Relaxed surfaces of Cu2GeSe3 (Cc)

Miller indices refer to the conventional cell with roughly a = 6.8 Å, b = 11.9 Å, c = 6.8 Å, beta = 108.5°. A slab's termination, or an adsorbate's site, needn't be the most stable one. Unless it was free, the lattice is the bulk crystal's, which may come from another functional.

A (010) slab with O added as an adsorbate (8 Cu, 4 Ge, 1 O and 12 Se atoms, net moment 0.1 μB), relaxed in r2SCAN with the first 16 atoms held:
25
Lattice="6.784 0 0 2.2403 6.4475 0 0 0 23.9728" pbc="T T F"
Se 7.968 5.576 5.582
Se 3.467 2.393 5.656
Cu 3.807 0.19 6.411
Ge 1.486 3.401 6.353
Cu 2.182 6.272 7.648
Cu 4.529 3.125 7.691
Se 6.782 2.269 7.755
Se 4.489 5.533 7.819
Se 3.354 2.29 9.69
Cu 7.858 3.181 9.716
Se 7.958 5.584 9.741
Ge 5.674 6.233 9.747
Se 6.838 2.36 11.732
Ge 4.554 3.009 11.726
Se 4.474 5.513 11.783
Cu 8.978 6.404 11.757
Se 3.5 2.462 13.712
Se 7.662 5.411 13.882
O 1.354 0.86 14.011
Cu 7.771 2.853 14.056
Cu 5.385 6.445 14.154
Ge 0.3 0.128 15.253
Cu 4.905 3.394 15.293
Se 6.67 2.262 16.249
Se 4.424 5.454 16.225

A (010) slab with O added as an adsorbate (8 Cu, 4 Ge, 1 O and 12 Se atoms, net moment 1.6 μB), relaxed in r2SCAN with the first 16 atoms held:
25
Lattice="6.784 0 0 2.2403 6.4475 0 0 0 23.9728" pbc="T T F"
Se 7.968 5.576 5.582
Se 3.467 2.393 5.656
Cu 3.807 0.19 6.411
Ge 1.486 3.401 6.353
Cu 2.182 6.272 7.648
Cu 4.529 3.125 7.691
Se 6.782 2.269 7.755
Se 4.489 5.533 7.819
Se 3.354 2.29 9.69
Cu 7.858 3.181 9.716
Se 7.958 5.584 9.741
Ge 5.674 6.233 9.747
Se 6.838 2.36 11.732
Ge 4.554 3.009 11.726
Se 4.474 5.513 11.783
Cu 8.978 6.404 11.757
Se 3.418 2.275 13.633
Cu 1.197 3.18 13.734
Se 7.866 5.567 13.694
Cu 4.919 3.344 15.131
Cu 6.227 5.631 15.589
Ge 6.767 0.012 15.655
Se 7.013 2.407 15.735
Se 4.134 5.175 16.41
O 7.643 6.119 16.673

A (010) slab with O added as an adsorbate (8 Cu, 4 Ge, 1 O and 12 Se atoms), relaxed in r2SCAN with the first 16 atoms held:
25
Lattice="6.784 0 0 2.2403 6.4475 0 0 0 23.9728" pbc="T T F"
Se 7.968 5.576 5.582
Se 3.467 2.393 5.656
Cu 3.807 0.19 6.411
Ge 1.486 3.401 6.353
Cu 2.182 6.272 7.648
Cu 4.529 3.125 7.691
Se 6.782 2.269 7.755
Se 4.489 5.533 7.819
Se 3.354 2.29 9.69
Cu 7.858 3.181 9.716
Se 7.958 5.584 9.741
Ge 5.674 6.233 9.747
Se 6.838 2.36 11.732
Ge 4.554 3.009 11.726
Se 4.474 5.513 11.783
Cu 8.978 6.404 11.757
Se 7.89 5.338 13.545
Se 3.521 2.267 13.722
Cu 5.7 6.185 13.709
Cu 1.165 2.932 13.973
Cu 4.908 3.681 15.095
O 8.256 6.292 15.091
Ge 0.699 0.807 15.315
Se 4.777 5.925 15.885
Se 6.905 2.894 16.147

A (010) slab with O added as an adsorbate (8 Cu, 4 Ge, 1 O and 12 Se atoms), relaxed in r2SCAN with the first 16 atoms held:
25
Lattice="6.784 0 0 2.2403 6.4475 0 0 0 23.9728" pbc="T T F"
Se 7.968 5.576 5.582
Se 3.467 2.393 5.656
Cu 3.807 0.19 6.411
Ge 1.486 3.401 6.353
Cu 2.182 6.272 7.648
Cu 4.529 3.125 7.691
Se 6.782 2.269 7.755
Se 4.489 5.533 7.819
Se 3.354 2.29 9.69
Cu 7.858 3.181 9.716
Se 7.958 5.584 9.741
Ge 5.674 6.233 9.747
Se 6.838 2.36 11.732
Ge 4.554 3.009 11.726
Se 4.474 5.513 11.783
Cu 8.978 6.404 11.757
Se 7.915 5.519 13.62
Se 3.329 2.272 13.683
Cu 7.825 3.124 13.833
Cu 5.654 6.299 13.839
Cu 4.85 3.393 15.151
Ge 8.94 6.275 15.75
Se 6.814 2.308 15.771
Se 4.538 5.611 15.776
O 7.979 5.603 16.922

A (010) slab with O added as an adsorbate (8 Cu, 4 Ge, 1 O and 12 Se atoms), relaxed in r2SCAN with the first 16 atoms held:
25
Lattice="6.784 0 0 2.2403 6.4475 0 0 0 23.9728" pbc="T T F"
Se 7.968 5.576 5.582
Se 3.467 2.393 5.656
Cu 3.807 0.19 6.411
Ge 1.486 3.401 6.353
Cu 2.182 6.272 7.648
Cu 4.529 3.125 7.691
Se 6.782 2.269 7.755
Se 4.489 5.533 7.819
Se 3.354 2.29 9.69
Cu 7.858 3.181 9.716
Se 7.958 5.584 9.741
Ge 5.674 6.233 9.747
Se 6.838 2.36 11.732
Ge 4.554 3.009 11.726
Se 4.474 5.513 11.783
Cu 8.978 6.404 11.757
O 3.776 2.115 13.065
Cu 3.323 0.213 13.67
Se 2.758 3.72 13.86
Se 7.864 5.914 13.884
Cu 7.212 3.187 13.962
Ge 6.855 1.064 15.153
Cu 4.464 4.483 15.232
Se 2.194 0.3 15.803
Se 6.178 3.124 16.1

A (010) slab (8 Cu, 4 Ge and 12 Se atoms), relaxed in r2SCAN with the first 16 atoms held:
24
Lattice="6.784 0 0 2.2403 6.4475 0 0 0 23.9728" pbc="T T F"
Se 7.968 5.576 5.582
Se 3.467 2.393 5.656
Cu 3.807 0.19 6.411
Ge 1.486 3.401 6.353
Cu 2.182 6.272 7.648
Cu 4.529 3.125 7.691
Se 6.782 2.269 7.755
Se 4.489 5.533 7.819
Se 3.354 2.29 9.69
Cu 7.858 3.181 9.716
Se 7.958 5.584 9.741
Ge 5.674 6.233 9.747
Se 6.838 2.36 11.732
Ge 4.554 3.009 11.726
Se 4.474 5.513 11.783
Cu 8.978 6.404 11.757
Se 3.369 2.312 13.652
Se 7.9 5.49 13.717
Cu 1.06 3.047 13.826
Cu 5.649 6.354 13.785
Ge 0.375 0.172 15.109
Cu 4.935 3.407 15.058
Se 4.59 5.611 15.816
Se 6.852 2.342 15.893

A (010) slab with S added as an adsorbate (8 Cu, 4 Ge, 1 S and 12 Se atoms), relaxed in r2SCAN with the first 16 atoms held:
25
Lattice="6.784 0 0 2.2403 6.4475 0 0 0 23.9728" pbc="T T F"
Se 7.968 5.576 5.582
Se 3.467 2.393 5.656
Cu 3.807 0.19 6.411
Ge 1.486 3.401 6.353
Cu 2.182 6.272 7.648
Cu 4.529 3.125 7.691
Se 6.782 2.269 7.755
Se 4.489 5.533 7.819
Se 3.354 2.29 9.69
Cu 7.858 3.181 9.716
Se 7.958 5.584 9.741
Ge 5.674 6.233 9.747
Se 6.838 2.36 11.732
Ge 4.554 3.009 11.726
Se 4.474 5.513 11.783
Cu 8.978 6.404 11.757
Cu 5.767 6.235 13.627
Se 3.343 2.247 13.667
Se 8.062 5.383 13.676
Cu 7.717 2.933 13.925
Cu 5.112 2.935 15.112
Ge 5.564 0.453 15.444
Se 4.813 5.27 15.621
Se 7.083 2.097 16.08
S 6.469 5.985 16.973

A (010) slab with S added as an adsorbate (8 Cu, 4 Ge, 1 S and 12 Se atoms, net moment 0.8 μB), relaxed in r2SCAN with the first 16 atoms held:
25
Lattice="6.784 0 0 2.2403 6.4475 0 0 0 23.9728" pbc="T T F"
Se 7.968 5.576 5.582
Se 3.467 2.393 5.656
Cu 3.807 0.19 6.411
Ge 1.486 3.401 6.353
Cu 2.182 6.272 7.648
Cu 4.529 3.125 7.691
Se 6.782 2.269 7.755
Se 4.489 5.533 7.819
Se 3.354 2.29 9.69
Cu 7.858 3.181 9.716
Se 7.958 5.584 9.741
Ge 5.674 6.233 9.747
Se 6.838 2.36 11.732
Ge 4.554 3.009 11.726
Se 4.474 5.513 11.783
Cu 8.978 6.404 11.757
Cu 1.218 3.368 13.591
Se 3.346 2.297 13.672
Se 7.806 5.719 13.695
Cu 3.653 0.073 15.082
Ge 6.822 0.173 15.56
Se 7.216 2.545 15.642
Cu 4.817 2.685 15.608
Se 4.186 5.272 16.066
S 4.961 0.698 16.801

A (010) slab with S added as an adsorbate (8 Cu, 4 Ge, 1 S and 12 Se atoms, net moment 1 μB), relaxed in r2SCAN with the first 16 atoms held:
25
Lattice="6.784 0 0 2.2403 6.4475 0 0 0 23.9728" pbc="T T F"
Se 7.968 5.576 5.582
Se 3.467 2.393 5.656
Cu 3.807 0.19 6.411
Ge 1.486 3.401 6.353
Cu 2.182 6.272 7.648
Cu 4.529 3.125 7.691
Se 6.782 2.269 7.755
Se 4.489 5.533 7.819
Se 3.354 2.29 9.69
Cu 7.858 3.181 9.716
Se 7.958 5.584 9.741
Ge 5.674 6.233 9.747
Se 6.838 2.36 11.732
Ge 4.554 3.009 11.726
Se 4.474 5.513 11.783
Cu 8.978 6.404 11.757
Se 3.333 2.279 13.665
Se 7.934 5.535 13.656
Cu 7.818 3.135 13.825
Cu 5.664 6.308 13.829
Cu 4.881 3.362 15.105
Ge 2.247 6.312 15.705
Se 6.863 2.332 15.809
Se 4.589 5.59 15.797
S 7.849 5.476 17.257

A (010) slab with S added as an adsorbate (8 Cu, 4 Ge, 1 S and 12 Se atoms), relaxed in r2SCAN with the first 16 atoms held:
25
Lattice="6.784 0 0 2.2403 6.4475 0 0 0 23.9728" pbc="T T F"
Se 7.968 5.576 5.582
Se 3.467 2.393 5.656
Cu 3.807 0.19 6.411
Ge 1.486 3.401 6.353
Cu 2.182 6.272 7.648
Cu 4.529 3.125 7.691
Se 6.782 2.269 7.755
Se 4.489 5.533 7.819
Se 3.354 2.29 9.69
Cu 7.858 3.181 9.716
Se 7.958 5.584 9.741
Ge 5.674 6.233 9.747
Se 6.838 2.36 11.732
Ge 4.554 3.009 11.726
Se 4.474 5.513 11.783
Cu 8.978 6.404 11.757
Se 3.332 2.224 13.605
Cu 5.738 6.239 13.729
Se 8.003 5.492 13.78
Cu 1.053 2.97 13.887
Ge 0.426 0.651 14.817
Cu 4.479 3.106 15.449
Se 4.61 6.199 15.902
Se 6.655 2.594 15.95
S 3.493 4.515 16.774

A (010) slab with S added as an adsorbate (8 Cu, 4 Ge, 1 S and 12 Se atoms), relaxed in r2SCAN with the first 16 atoms held:
25
Lattice="6.784 0 0 2.2403 6.4475 0 0 0 23.9728" pbc="T T F"
Se 7.968 5.576 5.582
Se 3.467 2.393 5.656
Cu 3.807 0.19 6.411
Ge 1.486 3.401 6.353
Cu 2.182 6.272 7.648
Cu 4.529 3.125 7.691
Se 6.782 2.269 7.755
Se 4.489 5.533 7.819
Se 3.354 2.29 9.69
Cu 7.858 3.181 9.716
Se 7.958 5.584 9.741
Ge 5.674 6.233 9.747
Se 6.838 2.36 11.732
Ge 4.554 3.009 11.726
Se 4.474 5.513 11.783
Cu 8.978 6.404 11.757
Se 3.36 2.335 13.669
Se 7.925 5.511 13.706
Cu 5.73 6.369 13.718
Cu 7.81 3.122 13.846
Cu 5.004 2.989 15.215
S 4.381 5.987 15.478
Se 7.063 2.108 15.838
Ge 8.797 6.076 15.957
Se 5.292 4.564 16.867

A (010) slab (8 Cu, 4 Ge and 12 Se atoms), relaxed in r2SCAN with the first 16 atoms held:
24
Lattice="6.784 0 0 2.2403 6.4475 0 0 0 23.9728" pbc="T T F"
Se 7.968 5.576 5.582
Se 3.467 2.393 5.656
Cu 3.807 0.19 6.411
Ge 1.486 3.401 6.353
Cu 2.182 6.272 7.648
Cu 4.529 3.125 7.691
Se 6.782 2.269 7.755
Se 4.489 5.533 7.819
Se 3.354 2.29 9.69
Cu 7.858 3.181 9.716
Se 7.958 5.584 9.741
Ge 5.674 6.233 9.747
Se 6.838 2.36 11.732
Ge 4.554 3.009 11.726
Se 4.474 5.513 11.783
Cu 8.978 6.404 11.757
Se 8.068 5.204 13.594
Cu 5.829 6.381 13.58
Se 3.402 2.392 13.7
Cu 7.574 2.831 13.98
Cu 5.167 3.641 15.053
Ge 5.257 0.092 15.396
Se 6.56 1.951 15.968
Se 5.344 5.813 15.999

A (010) slab (8 Cu, 4 Ge and 12 Se atoms), relaxed in HSE06+D4 with the first 16 atoms held:
24
Lattice="6.784 0 0 2.2403 6.4475 0 0 0 23.9728" pbc="T T F"
Se 7.968 5.576 5.582
Se 3.467 2.393 5.656
Cu 3.807 0.19 6.411
Ge 1.486 3.401 6.353
Cu 2.182 6.272 7.648
Cu 4.529 3.125 7.691
Se 6.782 2.269 7.755
Se 4.489 5.533 7.819
Se 3.354 2.29 9.69
Cu 7.858 3.181 9.716
Se 7.958 5.584 9.741
Ge 5.674 6.233 9.747
Se 6.838 2.36 11.732
Ge 4.554 3.009 11.726
Se 4.474 5.513 11.783
Cu 8.978 6.404 11.757
Se 3.38 2.326 13.615
Se 7.922 5.499 13.727
Cu 1.076 3.06 13.809
Cu 5.684 6.373 13.751
Cu 4.935 3.424 15.037
Ge 0.382 0.186 15.076
Se 4.579 5.661 15.791
Se 6.866 2.315 15.885

A (010) slab with O added as an adsorbate (8 Cu, 4 Ge, 1 O and 12 Se atoms), relaxed in HSE06+D4 with the first 16 atoms held:
25
Lattice="6.784 0 0 2.2403 6.4475 0 0 0 23.9728" pbc="T T F"
Se 7.968 5.576 5.582
Se 3.467 2.393 5.656
Cu 3.807 0.19 6.411
Ge 1.486 3.401 6.353
Cu 2.182 6.272 7.648
Cu 4.529 3.125 7.691
Se 6.782 2.269 7.755
Se 4.489 5.533 7.819
Se 3.354 2.29 9.69
Cu 7.858 3.181 9.716
Se 7.958 5.584 9.741
Ge 5.674 6.233 9.747
Se 6.838 2.36 11.732
Ge 4.554 3.009 11.726
Se 4.474 5.513 11.783
Cu 8.978 6.404 11.757
Se 7.878 5.356 13.546
Cu 5.729 6.304 13.639
Se 3.518 2.313 13.691
Cu 1.155 2.979 13.855
Cu 5.008 3.572 15.093
O 8.268 6.166 15.154
Ge 0.699 0.619 15.483
Se 4.856 5.878 15.854
Se 7.068 2.767 16.104

A (010) slab with S added as an adsorbate (8 Cu, 4 Ge, 1 S and 12 Se atoms), relaxed in HSE06+D4 with the first 16 atoms held:
25
Lattice="6.784 0 0 2.2403 6.4475 0 0 0 23.9728" pbc="T T F"
Se 7.968 5.576 5.582
Se 3.467 2.393 5.656
Cu 3.807 0.19 6.411
Ge 1.486 3.401 6.353
Cu 2.182 6.272 7.648
Cu 4.529 3.125 7.691
Se 6.782 2.269 7.755
Se 4.489 5.533 7.819
Se 3.354 2.29 9.69
Cu 7.858 3.181 9.716
Se 7.958 5.584 9.741
Ge 5.674 6.233 9.747
Se 6.838 2.36 11.732
Ge 4.554 3.009 11.726
Se 4.474 5.513 11.783
Cu 8.978 6.404 11.757
Se 3.388 2.272 13.638
Cu 5.805 6.261 13.577
Se 8.09 5.402 13.704
Cu 7.759 2.929 13.897
Cu 5.121 3.053 15.098
Ge 5.634 0.445 15.453
Se 4.79 5.38 15.59
Se 7.067 2.119 16.058
S 6.408 6.158 16.926

A (010) slab with N added as an adsorbate (8 Cu, 4 Ge, 1 N and 12 Se atoms), relaxed in RPBE with the first 16 atoms held:
25
Lattice="6.9558 0 0 2.3143 6.6204 0 0 0 24.2242" pbc="T T F"
Se 8.188 5.713 5.621
Se 3.554 2.436 5.676
Cu 3.883 0.168 6.402
Ge 1.52 3.467 6.372
Cu 4.652 3.233 7.716
Cu 2.266 6.449 7.712
Se 6.954 2.335 7.825
Se 4.619 5.687 7.875
Se 3.451 2.366 9.793
Cu 8.066 3.277 9.824
Se 8.176 5.732 9.845
Ge 5.839 6.418 9.846
Se 7.019 2.422 11.879
Ge 4.682 3.108 11.878
Se 4.608 5.676 11.931
Cu 9.223 6.587 11.9
Se 8.023 5.563 13.627
Se 3.437 2.703 14.018
Cu 7.879 3.166 14.14
N 5.668 0.089 15.084
Cu 3.862 0.638 15.283
Ge 7.192 1.056 15.499
Cu 4.752 4.177 15.451
Se 6.822 3.239 16.362
Se 4.358 6.34 16.425

A (010) slab with N added as an adsorbate (8 Cu, 4 Ge, 1 N and 12 Se atoms), relaxed in RPBE with the first 16 atoms held:
25
Lattice="6.9558 0 0 2.3143 6.6204 0 0 0 24.2242" pbc="T T F"
Se 8.188 5.713 5.621
Se 3.554 2.436 5.676
Cu 3.883 0.168 6.402
Ge 1.52 3.467 6.372
Cu 4.652 3.233 7.716
Cu 2.266 6.449 7.712
Se 6.954 2.335 7.825
Se 4.619 5.687 7.875
Se 3.451 2.366 9.793
Cu 8.066 3.277 9.824
Se 8.176 5.732 9.845
Ge 5.839 6.418 9.846
Se 7.019 2.422 11.879
Ge 4.682 3.108 11.878
Se 4.608 5.676 11.931
Cu 9.223 6.587 11.9
Se 7.989 5.632 13.745
Se 3.554 2.495 13.941
Cu 3.398 0.011 13.965
Cu 1.109 3.136 14.028
N 8.352 6.461 15.321
Cu 5.2 3.589 15.432
Ge 0.683 0.561 15.725
Se 4.987 5.932 16.176
Se 7.329 2.846 16.347

A (010) slab (8 Cu, 4 Ge and 12 Se atoms), relaxed in RPBE with the first 16 atoms held:
24
Lattice="6.9558 0 0 2.3143 6.6204 0 0 0 24.2242" pbc="T T F"
Se 8.188 5.713 5.621
Se 3.554 2.436 5.676
Cu 3.883 0.168 6.402
Ge 1.52 3.467 6.372
Cu 4.652 3.233 7.716
Cu 2.266 6.449 7.712
Se 6.954 2.335 7.825
Se 4.619 5.687 7.875
Se 3.451 2.366 9.793
Cu 8.066 3.277 9.824
Se 8.176 5.732 9.845
Ge 5.839 6.418 9.846
Se 7.019 2.422 11.879
Ge 4.682 3.108 11.878
Se 4.608 5.676 11.931
Cu 9.223 6.587 11.9
Se 3.456 2.381 13.847
Se 8.098 5.651 13.896
Cu 1.102 3.145 14.014
Cu 5.788 6.545 14.008
Cu 5.036 3.48 15.321
Ge 0.347 0.158 15.352
Se 7.024 2.405 16.102
Se 4.69 5.744 16.051

A (010) slab with H added as an adsorbate (8 Cu, 4 Ge, 1 H and 12 Se atoms), relaxed in RPBE with the first 16 atoms held:
25
Lattice="6.9558 0 0 2.3143 6.6204 0 0 0 24.2242" pbc="T T F"
Se 8.188 5.713 5.621
Se 3.554 2.436 5.676
Cu 3.883 0.168 6.402
Ge 1.52 3.467 6.372
Cu 4.652 3.233 7.716
Cu 2.266 6.449 7.712
Se 6.954 2.335 7.825
Se 4.619 5.687 7.875
Se 3.451 2.366 9.793
Cu 8.066 3.277 9.824
Se 8.176 5.732 9.845
Ge 5.839 6.418 9.846
Se 7.019 2.422 11.879
Ge 4.682 3.108 11.878
Se 4.608 5.676 11.931
Cu 9.223 6.587 11.9
Se 3.43 2.357 13.862
Se 8.137 5.692 13.862
Cu 8.075 3.224 14.024
Cu 5.83 6.525 14.044
Cu 4.988 3.465 15.353
Ge 2.377 6.572 15.813
Se 7.025 2.377 16.022
Se 4.662 5.762 16.007
H 8.554 6.021 17.041
